Relaxed structures from a DFT study of an O vacancy holding one H in amorphous In-Zn oxide (In:Zn = 1:2)

They can include metastable forms and reference structures, such as a clean host or a free molecule. Learned potentials proposed many of the starting structures, and made any amorphous part.

A periodic cell (HIn24O83Zn48, charge +1), relaxed in HSE06:
156
Lattice="12.4378 0 0 0 12.4378 0 0 0 12.4378" pbc="T T T"
In 12.361 12.198 0.139
O 2.031 0.149 0.319
O 12.395 1.976 0.254
In 2.143 2.322 0.317
In 11.506 8.467 0.311
O 10.192 12.319 0.317
O 6.474 1 0.763
Zn 10.835 5.45 0.931
O 4.428 10.704 0.921
O 7.556 10.275 1.046
Zn 8.499 1.383 1.062
Zn 6.212 11.582 1.306
Zn 5.856 3.06 1.516
O 10.348 9.803 1.494
O 3.694 3.062 1.568
O 1.548 5.62 1.676
H 10.132 6.779 1.738
O 7.622 7.411 1.746
Zn 2.841 11.631 1.753
In 3.711 5.295 1.94
O 3.876 7.501 1.902
Zn 11.692 2.17 2.062
Zn 1.874 7.679 2.151
O 0.018 8.229 2.195
O 11.114 4.106 2.288
Zn 4.143 9.337 2.326
Zn 10.3 11.737 2.267
O 12.337 11.923 2.322
O 7.66 2.668 2.418
In 8.588 9.117 2.383
O 5.639 4.799 2.624
O 10.042 1.329 2.746
Zn 7.092 5.968 2.696
O 1.108 2.56 2.761
Zn 0.256 10.069 2.863
O 2.262 10.056 2.872
Zn 10.944 7.249 3.074
In 9.346 3.513 3.239
O 6.038 12.076 3.212
O 2.995 0.439 3.349
In 0.71 4.656 3.37
Zn 1.013 0.61 3.464
Zn 6.675 1.45 3.614
In 3.214 2.582 3.617
O 9.037 10.879 3.584
O 2.891 4.718 3.88
O 9.461 8.02 4.141
O 8.121 5.061 4.165
O 4.625 9.728 4.213
Zn 4.439 11.791 4.198
O 5.265 2.603 4.35
O 11.962 6.209 4.309
O 2.153 7.622 4.414
Zn 7.297 11.297 4.451
Zn 5.935 4.464 4.61
Zn 9.558 0.826 4.736
O 11.917 9.733 4.694
Zn 5.884 8.447 4.88
O 5.364 6.642 5.047
Zn 0.3 7.959 4.959
O 7.648 0.673 5.131
O 9.938 2.781 5.077
Zn 3.385 6.236 5.084
In 2.75 9.48 5.085
In 9.862 9.834 5.225
O 0.429 0.821 5.284
Zn 8.773 6.621 5.304
O 0.412 3.967 5.395
O 7.309 9.606 5.396
Zn 11.763 2.343 5.69
O 2.903 2.321 5.782
Zn 12.18 11.49 5.804
Zn 4.804 1.807 6.048
O 1.673 10.965 5.95
O 10.222 11.889 5.952
O 4.282 12.285 6.036
Zn 2.32 0.423 6.113
Zn 8.499 3.833 6.059
In 11.76 5.5 6.368
O 6.52 4.392 6.551
O 9.742 5.326 6.573
In 1.95 3.824 6.849
O 12.426 7.473 6.806
O 3.106 5.555 6.897
Zn 6.082 6.292 6.877
O 7.811 7.244 6.931
Zn 7.443 0.713 7.053
O 2.77 8.821 7.236
O 9.81 9.448 7.3
O 8.319 2.421 7.393
In 7.507 9.351 7.46
O 11.719 2.464 7.629
O 5.644 1.453 7.727
Zn 1.616 6.999 7.865
O 12.153 11.598 7.921
O 0.61 5.168 8.006
In 1.606 10.432 8.032
O 7.84 11.497 7.969
Zn 11.322 8.382 8.092
In 9.957 11.579 8.123
In 4.584 12.052 8.14
Zn 8.849 6.113 8.193
O 5.436 10.125 8.2
O 2.461 12.399 8.243
In 6.567 3.29 8.407
O 5.379 7.058 8.499
In 0.436 1.031 8.614
In 9.932 2.882 8.609
O 1.815 2.708 8.661
Zn 3.915 5.747 8.698
In 4.035 8.678 8.957
O 8.399 4.46 9.169
O 10.246 7.055 9.182
O 0.356 9.167 9.191
O 10.134 0.933 9.343
O 4.775 4.164 9.441
Zn 0.526 4.005 9.535
O 2.658 7.033 9.516
O 7.571 8.988 9.522
Zn 6.848 10.929 9.708
Zn 9.424 8.654 9.947
Zn 3.205 3.107 9.95
O 10.08 10.503 10.025
O 7.155 2.166 10.078
O 11.127 3.868 10.145
Zn 6.428 7.56 10.135
O 2.811 10.323 10.11
Zn 11.968 10.777 10.09
O 5.079 11.996 10.272
O 0.529 0.069 10.458
Zn 8.686 0.91 10.597
Zn 10.651 5.795 10.596
Zn 2.535 12.344 10.717
Zn 1.505 9.046 10.874
O 4.928 8.617 10.977
O 7.716 11.826 11.132
O 3.543 1.664 11.16
O 1.698 3.947 11.204
In 7.947 4.018 11.24
O 6.87 6.078 11.235
In 5.686 1.356 11.321
Zn 5.202 4.979 11.28
Zn 4.477 10.466 11.422
Zn 11.003 2.614 11.609
O 9.503 8.384 11.872
O 0.051 10.121 11.925
O 9.152 2.398 11.958
In 1.608 5.898 11.961
O 11.944 6.429 11.99
O 6.095 3.49 12.105
O 9.373 5.319 12.087
In 9.111 10.611 12.096
O 3.771 5.695 12.27
Zn 3.972 7.669 12.338
O 1.972 7.921 12.318
Zn 8.229 6.95 12.4

A periodic cell (HIn24O83Zn48, charge +1), relaxed in r2SCAN:
156
Lattice="12.4378 0 0 0 12.4378 0 0 0 12.4378" pbc="T T T"
O 12.347 1.949 0.14
Zn 8.345 6.872 0.231
In 11.553 8.349 0.237
In 0.004 12.151 0.209
O 10.286 12.066 0.309
H 9.921 4.749 0.387
In 1.959 2.799 0.493
O 2.059 12.384 0.459
O 6.521 0.911 0.783
O 7.674 10.255 0.923
Zn 12.126 5.496 0.967
O 4.491 10.532 0.968
Zn 8.359 1.544 1.107
Zn 6.259 11.516 1.277
O 1.489 4.85 1.355
O 3.804 3.163 1.674
Zn 5.855 3.406 1.691
Zn 2.844 11.341 1.837
Zn 11.599 2.248 1.905
In 3.615 5.367 1.937
O 0.029 7.253 1.878
O 3.769 7.529 1.94
Zn 1.867 8.06 2.043
O 10.708 9.232 1.989
O 11.097 4.233 2.13
Zn 6.906 6.52 2.147
Zn 4.873 9.117 2.3
In 8.539 9.052 2.335
Zn 10.135 11.912 2.26
O 12.15 11.99 2.383
O 9.904 1.471 2.55
O 7.566 2.813 2.469
O 5.662 5.17 2.62
O 1.065 2.485 2.698
O 1.845 9.883 2.806
O 6.588 8.319 2.863
Zn 12.33 10.117 2.902
In 9.347 3.636 3.204
Zn 11.007 7.478 3.156
O 6.046 12.042 3.179
O 2.979 0.327 3.368
Zn 1.004 0.579 3.39
In 0.685 4.619 3.443
O 9.022 10.871 3.48
Zn 6.619 1.456 3.556
In 3.235 2.545 3.612
O 2.812 4.76 3.861
O 9.372 7.955 4.101
O 4.538 9.725 4.201
Zn 4.459 11.727 4.21
O 5.302 2.715 4.327
O 8.149 4.937 4.416
O 11.808 6.133 4.37
O 2.068 7.494 4.417
Zn 7.292 11.282 4.433
Zn 6.04 4.641 4.547
Zn 5.978 8.422 4.734
O 11.829 9.57 4.729
Zn 9.521 0.873 4.796
O 10.013 2.745 4.998
In 2.678 9.375 4.978
O 7.615 0.674 5.09
Zn 3.415 6.219 5.099
Zn 0.279 7.841 5.057
O 0.466 0.727 5.246
O 5.344 6.647 5.18
Zn 8.52 6.65 5.17
In 9.772 9.813 5.204
O 0.418 3.893 5.413
O 7.38 9.638 5.457
Zn 11.805 2.24 5.663
O 2.922 2.276 5.731
Zn 12.167 11.431 5.808
O 1.622 10.831 5.92
O 10.22 11.867 5.903
Zn 2.345 0.32 5.998
Zn 4.851 1.82 5.999
Zn 8.452 3.753 6.043
O 4.323 12.287 6.032
In 11.71 5.395 6.425
O 6.463 4.375 6.61
In 1.985 3.758 6.851
O 3.116 5.524 6.911
Zn 6.088 6.269 6.946
O 7.906 7.135 6.932
O 12.382 7.38 6.877
Zn 7.373 0.653 7.02
O 9.882 4.766 7.068
O 2.769 8.662 7.243
O 9.839 9.427 7.3
O 8.296 2.326 7.39
In 7.632 9.276 7.473
O 11.792 2.29 7.605
O 5.615 1.441 7.724
Zn 1.658 6.909 7.808
O 12.119 11.544 7.946
O 0.649 5.086 8.006
In 1.606 10.312 8.013
O 7.89 11.486 7.955
Zn 11.298 8.349 8.127
In 9.98 11.62 8.128
O 2.399 12.328 8.069
Zn 8.839 5.992 8.239
In 4.488 12.123 8.21
In 6.539 3.265 8.422
O 5.437 10.229 8.356
In 9.981 2.955 8.454
In 0.589 0.948 8.597
Zn 3.995 5.677 8.646
O 5.427 7.058 8.582
O 1.921 2.647 8.668
In 4.06 8.648 8.972
O 8.277 4.41 9.245
O 10.232 6.971 9.214
O 0.315 9.121 9.229
O 10.108 1.024 9.514
Zn 0.494 3.885 9.49
O 4.807 4.176 9.534
O 2.666 6.875 9.543
O 7.63 8.923 9.529
Zn 6.807 10.838 9.616
O 2.846 10.143 9.95
Zn 3.192 3.19 10.028
Zn 9.466 8.541 10.014
O 10.082 10.447 9.996
O 11.105 3.756 10.104
Zn 11.981 10.786 10.089
O 6.937 2.156 10.158
Zn 6.487 7.538 10.238
O 0.643 0.014 10.483
Zn 8.433 0.959 10.476
Zn 10.785 5.648 10.525
O 4.576 12.225 10.463
Zn 1.499 9.187 10.925
Zn 2.611 0.14 11.025
O 4.995 8.646 11.022
O 7.529 11.809 11.005
O 1.677 4.08 11.058
Zn 10.922 2.136 11.27
In 7.92 3.969 11.26
Zn 5.271 5.043 11.32
In 1.859 6.117 11.382
O 6.997 6.097 11.355
Zn 4.431 10.493 11.406
In 5.491 1.501 11.534
O 3.387 1.963 11.489
O 12.127 6.439 11.687
O 9.104 2.336 11.945
In 9.041 10.661 11.875
O 9.524 8.376 11.97
O 0.013 10.074 11.95
O 9.494 5.258 12.114
O 6.094 3.552 12.238
O 3.825 5.802 12.25
O 2.023 8.009 12.323
Zn 4.029 7.788 12.421

A periodic cell (HIn24O83Zn48, charge +1), relaxed in HSE06:
156
Lattice="12.4378 0 0 0 12.4378 0 0 0 12.4378" pbc="T T T"
O 12.39 1.961 0.098
Zn 8.34 6.871 0.208
In 11.537 8.352 0.241
In 0.003 12.146 0.219
O 10.314 12.054 0.308
H 9.901 4.761 0.39
O 2.044 12.316 0.444
In 1.964 2.859 0.482
O 6.51 0.908 0.74
O 7.714 10.29 0.949
Zn 12.134 5.521 0.972
O 4.503 10.528 0.967
Zn 8.322 1.597 1.059
Zn 6.263 11.524 1.272
O 1.49 4.863 1.363
O 3.795 3.186 1.679
Zn 5.853 3.433 1.683
Zn 11.627 2.325 1.833
Zn 2.854 11.335 1.84
In 3.617 5.383 1.944
O 0.035 7.274 1.868
O 3.771 7.535 1.931
Zn 1.871 8.088 1.995
O 10.699 9.2 1.999
O 11.093 4.277 2.15
Zn 6.905 6.547 2.151
Zn 4.875 9.12 2.31
Zn 10.131 12.026 2.289
O 9.913 1.58 2.37
In 8.552 9.084 2.355
O 12.143 12 2.39
O 7.535 2.801 2.488
O 5.656 5.187 2.616
O 1.07 2.505 2.692
O 1.833 9.883 2.809
O 6.603 8.351 2.873
Zn 12.306 10.126 2.9
Zn 11.001 7.459 3.149
In 9.352 3.567 3.196
O 6.059 12.041 3.182
O 2.985 0.339 3.363
Zn 1.005 0.598 3.377
In 0.693 4.627 3.446
O 9.059 10.895 3.502
Zn 6.611 1.452 3.583
In 3.234 2.558 3.606
O 2.808 4.772 3.852
O 9.375 7.961 4.11
O 4.526 9.739 4.207
Zn 4.471 11.745 4.219
O 5.285 2.717 4.335
O 8.179 4.9 4.407
O 11.83 6.139 4.373
Zn 7.315 11.275 4.425
Zn 6.054 4.633 4.532
O 2.081 7.508 4.462
Zn 5.97 8.437 4.735
O 11.834 9.577 4.736
In 2.665 9.393 4.949
O 10.027 2.695 4.986
Zn 9.43 0.901 5.149
Zn 3.423 6.222 5.11
Zn 8.536 6.626 5.146
Zn 0.283 7.843 5.071
O 7.541 0.648 5.156
O 0.468 0.704 5.237
O 5.359 6.644 5.175
In 9.79 9.804 5.204
O 0.425 3.898 5.409
O 7.388 9.632 5.469
Zn 11.842 2.239 5.656
O 2.902 2.286 5.717
Zn 12.175 11.421 5.832
O 1.63 10.814 5.936
Zn 2.341 0.312 5.992
Zn 4.821 1.82 6.006
O 10.216 11.828 5.984
O 4.312 12.296 6.045
Zn 8.453 3.764 6.057
In 11.728 5.389 6.419
O 6.482 4.366 6.623
In 1.987 3.755 6.851
O 3.125 5.502 6.912
Zn 6.104 6.268 6.936
O 7.929 7.104 6.917
O 12.383 7.357 6.884
Zn 7.305 0.621 7.096
O 9.915 4.739 7.061
O 2.764 8.663 7.265
O 9.86 9.395 7.291
O 8.315 2.288 7.367
In 7.697 9.24 7.454
O 11.786 2.254 7.601
O 5.58 1.447 7.742
Zn 1.673 6.909 7.802
O 0.66 5.072 7.989
In 1.611 10.304 8.02
O 7.907 11.447 7.955
O 12.125 11.528 7.963
Zn 11.314 8.326 8.141
O 2.384 12.322 8.068
Zn 8.872 5.968 8.227
In 9.986 11.592 8.168
In 4.456 12.128 8.232
In 9.986 2.928 8.447
In 6.535 3.259 8.417
O 5.398 10.262 8.383
In 0.585 0.931 8.597
Zn 3.994 5.685 8.649
O 5.41 7.068 8.557
O 1.912 2.637 8.66
In 4.058 8.661 8.967
O 8.28 4.378 9.218
O 10.23 6.962 9.226
O 0.321 9.123 9.231
O 10.088 1.006 9.499
Zn 0.497 3.881 9.478
O 4.799 4.172 9.529
O 2.667 6.872 9.547
O 7.629 8.891 9.488
Zn 6.827 10.8 9.598
Zn 3.179 3.187 10.021
Zn 9.454 8.53 10.027
O 2.843 10.141 9.953
O 10.087 10.428 10.005
O 6.906 2.149 10.141
O 11.108 3.745 10.081
Zn 11.987 10.777 10.101
Zn 6.464 7.531 10.211
O 0.624 0.022 10.482
Zn 8.407 0.955 10.468
Zn 10.797 5.637 10.535
O 4.546 12.251 10.473
Zn 1.496 9.19 10.927
Zn 2.589 0.162 11.038
O 1.676 4.106 11.048
O 4.994 8.65 11.009
O 7.553 11.774 10.985
In 7.916 3.978 11.229
Zn 10.92 2.126 11.258
Zn 5.268 5.032 11.322
O 6.998 6.083 11.313
In 1.864 6.129 11.373
Zn 4.414 10.499 11.399
In 5.469 1.516 11.525
O 3.372 1.985 11.507
O 12.133 6.451 11.686
O 9.089 2.348 11.885
In 9.06 10.672 11.889
O 9.525 8.389 11.973
O 0.008 10.06 11.959
O 9.489 5.25 12.102
O 6.114 3.551 12.23
O 3.822 5.793 12.255
O 2.037 8.005 12.31
Zn 4.034 7.775 12.406
